Relaxed surfaces of Co3Ga4 (P4/mmm)

Miller indices refer to the conventional cell with roughly a = 5.7 Å, c = 2.8 Å. A slab's termination, or an adsorbate's site, needn't be the most stable one. Unless it was free, the lattice is the bulk crystal's, which may come from another functional.

A (110) slab (18 Co and 24 Ga atoms), relaxed in r2SCAN with the first 14 atoms held:
42
Lattice="5.5265 0 0 0 8.1053 0 0 0 24.1849" pbc="T T F"
Ga 1.382 0 11.063
Ga 4.145 0 11.063
Co 0 2.026 11.096
Co 2.763 2.026 11.096
Ga 1.382 4.053 11.129
Ga 4.145 4.053 11.129
Co 0 6.079 11.096
Co 2.763 6.079 11.096
Co 0 0 13.122
Co 2.763 0 13.122
Ga 1.382 2.06 13.122
Ga 4.145 2.06 13.122
Ga 1.382 6.046 13.122
Ga 4.145 6.046 13.122
Ga 1.382 0 6.92
Ga 4.145 0 6.92
Ga 1.382 4.053 6.913
Ga 4.145 4.053 6.913
Co 0 2.018 7.087
Co 2.763 2.018 7.087
Co 0 6.087 7.087
Co 2.763 6.087 7.087
Ga 1.382 2.015 9.064
Ga 4.145 2.015 9.064
Co 0 4.053 9.096
Co 2.763 4.053 9.096
Ga 1.382 6.09 9.064
Ga 4.145 6.09 9.064
Ga 1.382 4.053 15.028
Ga 4.145 4.053 15.028
Co 0 2.011 15.136
Co 2.763 2.011 15.136
Co 0 6.094 15.136
Co 2.763 6.094 15.136
Ga 1.382 0 15.226
Ga 4.145 0 15.226
Co 0 4.053 17.061
Co 2.763 4.053 17.061
Ga 1.382 2.148 17.188
Ga 4.145 2.148 17.188
Ga 1.382 5.957 17.188
Ga 4.145 5.957 17.188

A (201) slab (18 Co and 24 Ga atoms), relaxed in r2SCAN:
42
Lattice="5.7313 0 0 0 7.9618 0 0 0 23.9983" pbc="T T F"
Ga 1.469 1.853 6.93
Ga 4.263 1.853 6.93
Ga 1.415 5.754 6.909
Ga 4.316 5.754 6.909
Co 2.866 7.746 7.017
Co 0 7.813 7.029
Co 2.866 3.844 7.172
Ga 1.381 3.752 8.978
Ga 4.35 3.752 8.978
Ga 1.411 7.68 8.998
Ga 4.32 7.68 8.998
Co 0 1.718 9.063
Co 2.866 1.731 9.071
Co 2.866 5.724 9.117
Ga 1.396 1.67 11.029
Ga 4.335 1.67 11.029
Co 0 3.677 11
Co 2.866 3.666 11.017
Ga 1.397 5.683 10.996
Ga 4.334 5.683 10.996
Co 2.866 7.669 11.016
Co 2.866 1.632 12.982
Ga 1.397 3.618 13.002
Ga 4.334 3.618 13.002
Co 0 5.624 12.998
Co 2.866 5.635 12.981
Ga 1.396 7.631 12.969
Ga 4.335 7.631 12.969
Co 2.866 3.577 14.882
Co 0 7.583 14.935
Co 2.866 7.57 14.927
Ga 1.411 1.621 15
Ga 4.32 1.621 15
Ga 1.381 5.548 15.02
Ga 4.35 5.548 15.02
Co 2.866 5.457 16.826
Co 0 1.487 16.97
Co 2.866 1.555 16.982
Ga 1.415 3.547 17.089
Ga 4.316 3.547 17.089
Ga 1.469 7.447 17.068
Ga 4.263 7.447 17.068

A (210) slab (24 Co and 32 Ga atoms), relaxed in r2SCAN with the first 22 atoms held:
56
Lattice="5.5265 0 0 0 12.8156 0 0 0 23.6422" pbc="T T F"
Ga 1.382 4.454 10.203
Ga 4.145 4.454 10.203
Ga 1.382 10.883 10.245
Ga 4.145 10.883 10.245
Co 0 0 10.855
Co 2.763 0 10.855
Co 0 6.408 10.855
Co 2.763 6.408 10.855
Ga 1.382 1.933 11.464
Ga 4.145 1.933 11.464
Ga 1.382 8.362 11.506
Ga 4.145 8.362 11.506
Co 0 3.845 12.136
Co 2.763 3.845 12.136
Ga 1.382 5.757 12.809
Ga 4.145 5.757 12.809
Ga 1.382 12.143 12.767
Ga 4.145 12.143 12.767
Co 0 1.282 13.418
Co 2.763 1.282 13.418
Co 0 7.689 13.418
Co 2.763 7.689 13.418
Co 0 1.169 7.113
Co 2.763 1.169 7.113
Ga 1.382 3.256 7.524
Ga 4.145 3.256 7.524
Ga 1.382 9.82 7.685
Ga 4.145 9.82 7.685
Co 0 11.633 8.3
Co 2.763 11.633 8.3
Co 0 5.064 8.359
Co 2.763 5.064 8.359
Ga 1.382 7.016 8.786
Ga 4.145 7.016 8.786
Ga 1.382 0.685 8.98
Ga 4.145 0.685 8.98
Co 0 8.952 9.532
Co 2.763 8.952 9.532
Ga 1.382 9.667 13.927
Ga 4.145 9.667 13.927
Ga 1.382 3.214 14.012
Ga 4.145 3.214 14.012
Co 0 11.602 14.71
Co 2.763 11.602 14.71
Ga 1.382 0.689 15.501
Ga 4.145 0.689 15.501
Ga 1.382 6.941 15.519
Ga 4.145 6.941 15.519
Co 0 8.9 15.785
Co 2.763 8.9 15.785
Co 0 2.643 15.874
Co 2.763 2.643 15.874
Ga 1.382 4.555 16.382
Ga 4.145 4.555 16.382
Ga 1.382 10.669 16.513
Ga 4.145 10.669 16.513

A (101) slab (30 Co and 40 Ga atoms), relaxed in r2SCAN:
70
Lattice="5.7313 0 0 0 12.7253 0 0 0 26.4652" pbc="T T F"
Co 2.866 1.247 7.223
Ga 1.389 3.09 7.551
Ga 4.343 3.09 7.551
Ga 1.33 9.387 7.775
Ga 4.402 9.387 7.775
Co 2.866 4.9 8.208
Co 2.866 11.291 8.187
Co 0 4.944 8.27
Co 0 11.296 8.288
Ga 1.424 6.855 8.678
Ga 4.307 6.855 8.678
Ga 1.369 0.479 8.831
Ga 4.362 0.479 8.831
Co 2.866 8.675 9.492
Co 2.866 2.342 9.599
Ga 1.401 4.219 10.114
Ga 4.331 4.219 10.114
Ga 1.425 10.624 10.148
Ga 4.306 10.624 10.148
Co 0 6.133 10.734
Co 2.866 6.163 10.68
Co 2.866 12.527 10.749
Co 0 12.53 10.779
Ga 1.405 8.054 11.305
Ga 4.326 8.054 11.305
Ga 1.402 1.707 11.371
Ga 4.33 1.707 11.371
Co 2.866 3.606 12.004
Co 2.866 9.962 11.991
Ga 1.418 5.474 12.592
Ga 4.313 5.474 12.592
Ga 1.408 11.836 12.638
Ga 4.323 11.836 12.638
Co 0 7.377 13.201
Co 2.866 7.386 13.211
Co 0 1.025 13.265
Co 2.866 1.015 13.255
Ga 1.408 9.29 13.827
Ga 4.323 9.29 13.827
Ga 1.418 2.927 13.875
Ga 4.313 2.927 13.875
Co 2.866 4.795 14.463
Co 2.866 11.164 14.474
Ga 1.402 6.694 15.096
Ga 4.329 6.694 15.096
Ga 1.405 0.347 15.16
Ga 4.327 0.347 15.16
Co 0 2.267 15.734
Co 0 8.596 15.686
Co 2.866 8.599 15.717
Co 2.866 2.238 15.786
Ga 1.426 10.503 16.317
Ga 4.305 10.503 16.317
Ga 1.401 4.181 16.352
Ga 4.331 4.181 16.352
Co 2.866 6.059 16.871
Co 2.866 12.45 16.97
Ga 1.367 7.924 17.636
Ga 4.364 7.924 17.636
Ga 1.424 1.543 17.79
Ga 4.307 1.543 17.79
Co 0 3.454 18.195
Co 0 9.833 18.172
Co 2.866 3.496 18.256
Co 2.866 9.835 18.276
Ga 1.331 11.739 18.689
Ga 4.4 11.739 18.689
Ga 1.389 5.307 18.913
Ga 4.342 5.307 18.913
Co 2.866 7.153 19.241

A (110) slab (36 Co and 48 Ga atoms), relaxed in r2SCAN:
84
Lattice="5.5265 0 0 0 16.2106 0 0 0 26.1779" pbc="T T F"
Ga 1.382 2.177 6.985
Ga 4.145 2.177 6.985
Ga 1.382 5.964 7.008
Ga 4.145 5.964 7.008
Co 0 4.069 7.121
Co 2.763 4.069 7.121
Ga 1.382 8.187 8.934
Ga 4.145 8.187 8.934
Ga 1.382 12.151 8.922
Ga 4.145 12.151 8.922
Ga 1.382 16.128 8.893
Ga 4.145 16.128 8.893
Co 0 1.982 9.008
Co 2.763 1.982 9.008
Co 0 6.122 9.039
Co 2.763 6.122 9.039
Co 0 10.167 9.132
Co 2.763 10.167 9.132
Co 0 14.143 9.099
Co 2.763 14.143 9.099
Ga 1.382 4.055 9.153
Ga 4.145 4.055 9.153
Co 0 0 11.03
Co 2.763 0 11.03
Ga 1.382 2.03 11.031
Ga 4.145 2.03 11.031
Ga 1.382 6.073 11.06
Ga 4.145 6.073 11.06
Co 0 8.101 11.075
Co 2.763 8.101 11.075
Ga 1.382 10.163 11.094
Ga 4.145 10.163 11.094
Ga 1.382 14.149 11.064
Ga 4.145 14.149 11.064
Ga 1.382 4.051 13.046
Ga 4.145 4.051 13.046
Co 0 2.021 13.061
Co 2.763 2.021 13.061
Co 0 6.079 13.089
Co 2.763 6.079 13.089
Ga 1.382 8.107 13.132
Ga 4.145 8.107 13.132
Co 0 10.137 13.117
Co 2.763 10.137 13.117
Ga 1.382 12.16 13.097
Ga 4.145 12.16 13.097
Co 0 14.184 13.089
Co 2.763 14.184 13.089
Ga 1.382 16.208 13.081
Ga 4.145 16.208 13.081
Ga 1.382 1.995 15.084
Ga 4.145 1.995 15.084
Co 0 4.057 15.103
Co 2.763 4.057 15.103
Ga 1.382 6.085 15.118
Ga 4.145 6.085 15.118
Ga 1.382 10.128 15.147
Ga 4.145 10.128 15.147
Co 0 12.158 15.148
Co 2.763 12.158 15.148
Ga 1.382 14.22 15.114
Ga 4.145 14.22 15.114
Co 0 1.991 17.046
Co 2.763 1.991 17.046
Ga 1.382 8.103 17.025
Ga 4.145 8.103 17.025
Co 0 6.036 17.139
Co 2.763 6.036 17.139
Co 0 14.225 17.079
Co 2.763 14.225 17.079
Ga 1.382 3.971 17.244
Ga 4.145 3.971 17.244
Co 0 10.176 17.17
Co 2.763 10.176 17.17
Ga 1.382 0.007 17.256
Ga 4.145 0.007 17.256
Ga 1.382 12.241 17.285
Ga 4.145 12.241 17.285
Co 0 8.089 19.057
Co 2.763 8.089 19.057
Ga 1.382 6.194 19.17
Ga 4.145 6.194 19.17
Ga 1.382 9.981 19.193
Ga 4.145 9.981 19.193
